Relaxed structures: amorphous Mg52Si38Ta10 oxynitride with 10% N

A learned potential made each cell by melting and quenching, and set its density. DFT then relaxed only the atoms.

A cell of the glass (Mg17N5O43Si13Ta3), relaxed in r2SCAN:
81
Lattice="10.0008 0 0 0 10.0008 0 0 0 10.0008" pbc="T T T"
N 7.969 0.419 0.037
Mg 3.905 4.863 0.032
Ta 4.299 9.922 0.001
Mg 7.158 2.382 0.13
O 2.035 4.181 0.099
Ta 9.93 0.444 0.183
O 7.409 6.761 0.151
O 5.777 3.911 0.373
O 0.722 8.741 0.469
O 2.482 6.815 1.048
O 9.833 5.895 1.132
O 5.523 0.946 1.232
O 8.53 3.072 1.266
O 5.472 7.989 1.401
O 3.221 9.577 1.5
Ta 1.416 5.105 1.616
N 0.377 1.104 1.888
Si 5.651 4.192 1.995
Mg 8.053 6.364 2.011
Mg 6.942 9.399 2.028
N 4.028 4.651 2.184
Si 9.602 2.535 2.296
Mg 3.824 7.934 2.516
O 0.74 3.663 2.647
O 6.795 5.065 2.742
Si 5.079 1.373 2.79
Mg 2.039 0.419 2.893
O 5.92 2.792 2.887
O 8.304 8.168 2.897
O 3.557 1.689 3.168
O 2.032 5.76 3.498
O 5.84 0.204 3.626
Si 3.598 5.238 3.686
O 8.824 2.28 3.768
O 4.354 6.619 4.028
O 2.835 8.911 4.106
Mg 7.282 3.561 4.2
Si 8.702 8.254 4.499
O 1.094 1.282 4.69
Si 9.519 1.308 4.92
Mg 2.76 2.299 4.899
Mg 1.971 7.219 4.9
O 8.753 9.891 4.891
O 3.605 4.168 5.02
O 0.136 7.69 5.025
O 8.443 4.702 5.278
Mg 5.636 7.071 5.382
N 7.575 7.429 5.405
Mg 5.736 0.425 5.645
O 6.557 2.309 5.649
Si 3.253 9.388 5.647
O 3.736 0.91 5.834
O 4.661 8.602 6.113
Si 7.856 5.953 6.176
O 9.091 2.103 6.354
O 2.883 6.167 6.465
Mg 9.784 4.108 6.617
Si 3.073 4.586 6.61
O 6.307 5.602 6.642
O 2.132 8.7 6.577
O 1.723 3.656 6.743
Si 7.5 2.079 6.921
Mg 0.296 8.013 7.063
O 7.114 0.527 7.335
O 8.972 5.84 7.41
Mg 3.736 7.539 7.623
O 3.96 4.115 7.891
O 7.311 3.058 8.179
Mg 5.932 4.57 8.244
O 8.742 8.587 8.248
Mg 2.263 2.678 8.655
O 1.081 6.984 8.677
Si 7.467 9.531 8.651
O 0.713 1.495 8.911
N 5.904 8.883 9.021
O 3.692 1.37 9.138
O 4.937 6.346 9.172
Mg 9.138 6.707 9.202
O 3.12 8.518 9.176
Si 5.941 7.409 9.925
Si 1.845 7.754 9.859

A cell of the glass (Mg17N5O43Si13Ta3), relaxed in r2SCAN:
81
Lattice="10.0008 0 0 0 10.0008 0 0 0 10.0008" pbc="T T T"
O 5.143 7.22 0.008
O 4.311 0.802 0.24
N 9.097 1.931 0.281
O 1.603 6.687 0.489
Mg 6.494 8.241 0.938
O 1.85 3.265 0.982
O 9.013 4.801 1.026
O 2.995 8.608 0.973
Si 8.359 0.63 1.118
O 4.938 3.117 1.38
Mg 5.079 5.333 1.378
Si 3.956 9.817 1.509
Mg 9.997 3.112 1.677
O 7.949 7.193 1.713
Si 2.354 7.271 1.798
O 7.032 1.089 1.903
O 9.4 9.868 2.071
Si 8.22 5.664 2.208
O 5.252 9.134 2.156
Mg 3.215 2.591 2.29
O 3.509 6.258 2.384
O 6.773 4.947 2.451
O 3.119 0.666 2.584
Mg 6.604 2.938 2.668
Mg 9.392 8.097 2.751
O 8.557 2.922 3.033
O 1.43 7.904 2.989
O 9.339 5.908 3.404
Mg 6.091 0.288 3.49
O 0.836 1.863 3.612
Mg 1.589 9.944 3.641
O 3.38 3.554 3.902
O 5.597 2.102 4.085
Si 9.313 2.083 4.149
Mg 3.492 5.801 4.365
Mg 1.646 3.39 4.803
O 6.656 9.01 4.833
O 8.462 0.923 4.863
N 9.313 8.351 4.858
O 1.684 5.343 5.117
Ta 0.118 6.633 5.154
O 9.693 3.241 5.301
Ta 4.558 2.975 5.444
O 3.792 7.585 5.426
Si 8.126 9.387 5.476
O 2.23 9.834 5.507
O 4.595 4.801 5.822
Mg 5.611 7.9 6.107
Si 2.639 8.433 6.24
O 2.733 2.868 6.32
O 6.886 3.204 6.332
N 8.806 5.781 6.257
O 1.354 7.445 6.489
O 4.815 1.466 6.666
Ta 8.544 3.777 6.71
Mg 2.796 4.922 7.03
Mg 2.932 0.984 7.117
N 7.728 9.56 7.144
Mg 6.587 1.335 7.42
N 6.414 6.706 7.557
O 9.1 2.272 7.729
Si 8.009 6.332 7.68
O 3.209 8.964 7.688
O 3.819 6.046 8.251
O 8.433 4.868 8.446
Si 8.56 9.057 8.5
O 1.437 4.458 8.58
O 8.915 7.416 8.568
O 9.974 9.86 8.638
O 1.521 1.825 8.75
Si 5.364 6.14 8.761
Si 9.93 1.464 8.901
O 3.72 3.063 9.071
O 6.314 2.221 9.176
Mg 3.145 7.672 9.182
Si 2.133 3.241 9.383
O 5.952 4.889 9.619
Mg 0.204 5.691 9.616
Mg 7.567 3.691 9.799
Si 4.91 2.318 9.942
O 7.779 9.465 9.933

A cell of the glass (Mg17N4O43Si11Ta4), relaxed in r2SCAN:
79
Lattice="9.8989 0 0 0 9.8989 0 0 0 9.8989" pbc="T T T"
Ta 1.358 3.87 0.047
O 4.582 7.226 0.047
Mg 0.172 0.974 0.066
Si 4.763 2.892 0.101
O 7.501 5.894 0.085
Mg 6.806 0.699 0.243
O 3.16 2.593 0.424
O 2.536 5.456 0.813
Mg 1.727 7.488 0.806
Mg 6.241 7.703 0.872
Mg 2.756 0.451 1.14
O 9.675 7.079 1.202
O 0.19 3.439 1.417
O 8.506 1.068 1.545
O 5.629 2.798 1.505
Mg 7.966 3.074 1.635
O 5.924 9.561 1.689
O 1.132 1.054 1.973
O 2.749 8.564 2.097
O 6.996 7.055 2.599
Si 9.611 0.715 2.744
Mg 3.035 5.186 2.719
Mg 8.887 7.372 2.988
Mg 1.297 2.865 3.111
O 3.307 3.302 3.165
O 4.965 5.345 3.29
Si 5.642 9.635 3.275
O 9.561 9.141 3.391
O 7.12 3.294 3.472
O 1.023 4.767 3.515
O 4.826 1.134 3.616
Ta 5.155 3.078 3.577
Si 3.1 8.224 3.639
Si 5.844 6.685 3.69
N 4.828 8.148 3.768
O 9.65 1.833 3.913
O 2.453 6.723 3.979
O 6.969 9.798 4.231
Si 1.182 5.835 4.679
O 2.378 9.215 4.677
Mg 8.306 2.742 4.93
O 9.764 6.825 4.873
O 6.583 6.349 5.089
Mg 0.421 8.865 5.244
O 5.223 3.369 5.511
Si 6.921 0.06 5.859
O 1.669 5.168 6.045
Mg 3.217 0.291 6.101
O 2.555 2.137 6.222
O 7.389 1.597 6.331
O 9.557 3.31 6.328
Mg 5.556 5.198 6.275
Mg 8.115 6.672 6.28
O 5.352 0.103 6.389
N 7.864 8.751 6.551
Mg 5.467 2.04 7.036
Ta 1.456 3.398 6.96
O 0.921 9.118 7.067
O 4.546 6.54 7.329
O 7.178 5.15 7.461
Mg 8.673 2.332 7.87
Mg 5.077 8.467 7.874
O 3.379 9.359 7.865
Si 8.107 8.906 8.211
O 2.565 4.399 8.287
Si 1.925 8.779 8.252
O 8.975 7.552 8.587
N 0.76 2.548 8.659
O 2.123 7.203 8.716
O 8.554 0.476 8.781
Ta 3.737 5.943 8.922
O 5.366 1.705 9.022
Si 6.876 4.666 8.992
O 6.688 8.749 9.065
N 5.167 4.422 9.231
O 0.104 5.223 9.242
O 7.692 3.308 9.403
O 1.512 9.433 9.712
Si 9.071 6.412 9.761

A cell of the glass (Mg17N5O43Si13Ta3), relaxed in r2SCAN:
81
Lattice="10.0008 0 0 0 10.0008 0 0 0 10.0008" pbc="T T T"
O 4.187 8.534 0.619
O 6.454 6.23 0.801
Mg 1.063 4.956 0.878
Ta 7.702 0.187 1.112
Mg 9.59 7.933 1.093
O 9.03 3.827 1.155
O 1.235 2.555 1.708
Ta 4.292 6.183 1.718
Mg 8.005 5.433 1.861
O 2.455 5.983 1.898
O 7.772 8.51 1.976
Si 4.536 9.387 2.07
N 8.799 1.239 2.172
Si 9.675 2.689 2.185
O 3.235 0.33 2.283
N 5.896 0.444 2.277
O 9.634 6.359 2.398
O 0.554 8.707 2.867
N 4.613 4.932 3.028
N 4.62 7.893 2.997
Mg 2.995 2.172 3.052
O 6.595 3.098 3.145
O 7.115 5.714 3.537
Si 6.016 1.6 3.596
Si 0.014 7.33 3.646
Mg 2.107 9.576 3.633
O 9.69 3.262 3.736
Mg 6.919 7.71 3.658
Si 6.07 4.521 3.844
Mg 9.337 0.111 3.884
Mg 2.631 5.494 4.058
O 1.27 1.232 4.157
O 2.281 3.614 4.241
O 4.576 1.936 4.274
O 8.741 7.981 4.447
Si 0.976 2.755 4.627
O 1.15 6.768 4.622
Si 4.34 7.882 4.733
O 7.049 1.062 4.785
O 3.15 8.937 5.105
O 3.734 6.514 5.414
O 5.804 8.145 5.364
O 5.965 4.347 5.454
O 9.229 0.299 5.832
Mg 4.69 2.958 6.038
O 0.774 2.915 6.21
Si 7.757 0.899 6.286
Mg 2.039 7.684 6.257
Mg 8.7 8.349 6.373
Mg 6.995 5.197 6.896
O 8.526 6.396 6.915
O 8.257 2.326 7.03
O 5.764 1.855 7.212
O 7.301 9.607 7.177
O 1.796 5.913 7.293
Mg 5.684 8.538 7.326
Si 9.792 2.748 7.444
Mg 3.834 6.059 7.42
O 0.402 8.122 7.423
O 3.897 4.067 7.477
Ta 0.111 6.163 7.951
O 5.845 6.606 7.986
O 3.534 8.049 7.951
O 9.553 4.189 8.177
Mg 0.355 9.753 8.516
O 0.258 1.733 8.609
Si 5.534 1.517 8.743
O 4.94 9.975 8.747
O 6.846 4.457 8.804
Si 3.658 3.897 9.069
Si 3.584 9.114 9.168
O 2.235 9.981 9.331
Mg 8.111 3.182 9.439
Si 5.942 5.677 9.357
O 4.347 2.416 9.479
O 2.141 3.784 9.588
O 6.908 1.514 9.684
N 4.331 5.295 9.794
O 0.118 6.449 9.801
Mg 1.789 1.871 9.923
O 9.024 9.418 9.907

A cell of the glass (Mg17N5O43Si13Ta3), relaxed in r2SCAN:
81
Lattice="10.0008 0 0 0 10.0008 0 0 0 10.0008" pbc="T T T"
Mg 2.624 7.878 0.18
Mg 5.909 7.956 0.229
Si 2.336 1.201 0.37
O 0.351 7.539 0.385
Ta 5.4 2.477 0.522
O 9.222 3.571 0.451
Si 9.629 2.007 0.585
O 7.794 8.509 0.578
N 5.253 6.055 0.86
N 3.873 1.356 1.173
N 1.086 1.651 1.363
O 4.544 8.688 1.467
O 8.578 1.241 1.601
Mg 8.533 4.947 1.652
N 6.293 3.534 1.879
Si 0.583 7.342 2.042
Si 4.635 0.169 2.136
O 6.148 0.838 2.086
O 2.187 7.459 2.107
Si 5.804 5.184 2.242
O 0.107 5.858 2.426
Mg 7.723 9.316 2.404
Mg 0.262 0.422 2.717
O 9.695 8.512 2.714
O 7.185 5.847 2.801
Mg 3.929 7.099 2.844
Ta 7.451 2.238 3.124
O 8.857 3.497 3.318
O 4.547 5.22 3.303
Mg 0.598 4.411 3.568
O 6.414 8.351 3.703
O 4.314 9.975 3.732
N 8.222 0.584 3.982
O 2.025 3.269 4.271
Mg 7.6 6.958 4.441
O 1.005 0.676 4.49
Si 5.139 8.818 4.608
O 6.803 2.719 4.799
Mg 3.71 4.336 4.856
O 4.112 7.583 4.858
Si 1.422 2.077 5.179
O 9.966 5.197 5.289
Mg 8.375 3.979 5.423
Ta 9.106 0.395 5.575
O 6.975 5.637 5.704
O 8.937 8.322 5.675
O 9.883 2.354 5.876
O 5.724 9.419 5.984
O 2.535 5.27 6.2
O 4.949 3.879 6.432
O 2.301 1.936 6.522
Si 0.95 5.375 6.56
Mg 6.372 2.113 6.658
Mg 3.321 7.037 6.821
O 7.87 0.831 6.883
Si 6.203 4.869 6.877
Si 9.863 8.188 7.017
O 0.611 9.615 7.011
O 0.931 6.976 7.05
O 7.386 3.824 7.385
O 3.634 8.855 7.435
Si 5.062 9.621 7.472
O 4.817 1.233 7.557
Mg 3.683 2.841 7.698
Mg 2.319 0.227 7.805
O 0.404 4.429 7.759
Mg 0.673 2.465 7.867
O 5.626 5.827 8.07
O 8.87 8.141 8.304
O 6.043 9.099 8.629
Mg 7.797 0.247 8.842
Mg 8.691 4.409 8.792
O 2.34 2.083 8.968
O 3.332 6.427 8.968
O 9.486 1.42 9.064
O 4.521 3.847 9.389
Si 4.624 5.54 9.397
O 6.668 1.781 9.48
O 2.264 9.695 9.734
O 8.281 5.998 9.838
Si 8.816 7.5 9.81

A cell of the glass (Mg17N5O43Si13Ta3), relaxed in r2SCAN:
81
Lattice="10.0008 0 0 0 10.0008 0 0 0 10.0008" pbc="T T T"
O 0.242 8.184 0.043
O 0.999 0.592 0.281
Mg 6.446 8.989 0.337
Si 9.172 6.985 0.454
Si 1.557 9.105 0.496
O 2.168 3.774 0.671
O 2.434 6.277 0.779
O 8.17 0.395 1.026
Si 5.146 1.905 1.119
O 5.17 0.275 1.165
O 9.25 2.908 1.219
O 5.081 7.539 1.161
Mg 1.299 2.146 1.365
Si 2.763 4.934 1.643
O 6.611 2.467 1.656
Si 8.097 1.807 1.79
Mg 9.746 4.682 2.055
N 9.28 6.762 2.12
O 1.998 8.833 2.059
Mg 4.008 9.065 2.153
O 4.002 2.218 2.32
O 4.262 5.219 2.301
Si 5.126 6.633 2.504
Mg 1.313 7.02 2.621
O 1.641 4.94 2.875
O 6.652 6.26 2.974
O 1.108 2.115 3.363
Si 8.194 6.611 3.374
N 8.391 1.827 3.518
O 4.488 7.678 3.568
Si 4.13 1.745 3.874
O 3.6 0.212 4.019
O 8.774 5.173 4.025
Si 9.906 1.631 4.347
O 5.718 1.678 4.273
Mg 1.826 9.264 4.413
Mg 1.808 3.742 4.509
O 1.421 7.38 4.478
O 8.335 7.761 4.485
Si 7.21 2.08 4.712
O 0.048 0.079 4.829
O 3.531 2.887 4.834
Mg 4.656 8.803 5.15
O 7.19 3.561 5.407
O 3.779 5.611 5.453
Mg 4.988 4.08 5.57
N 0.013 2.695 5.736
O 0.892 5.202 5.746
Ta 9.063 4.597 5.829
Ta 8.258 9.13 5.827
O 7.667 1.079 5.924
Ta 2.348 6.582 6.01
O 2.928 8.47 6.124
N 6.412 8.743 6.211
O 8.205 5.63 7.037
O 5.07 3.355 7.307
O 4.508 0.306 7.408
Si 0.531 2.294 7.382
O 9.142 8.85 7.355
O 1.92 1.445 7.48
Si 5.791 9.341 7.689
Mg 2.689 9.559 7.708
Mg 7.324 1.856 7.757
O 2.374 6.378 7.896
Mg 3.798 2.038 7.997
O 0.587 3.775 8.078
O 9.266 1.672 8.225
Mg 6.815 6.553 8.366
O 6.899 0.141 8.598
O 5.421 8.049 8.581
O 7.19 3.514 8.788
Si 5.569 3.819 8.827
O 5.325 5.409 9.018
Mg 1.497 5.182 9.175
Mg 9.013 3.648 9.336
Mg 9.081 9.937 9.257
Mg 3.932 7.024 9.455
O 2.778 8.795 9.495
N 4.713 2.663 9.716
O 7.785 7.486 9.827
O 9.645 5.482 9.952
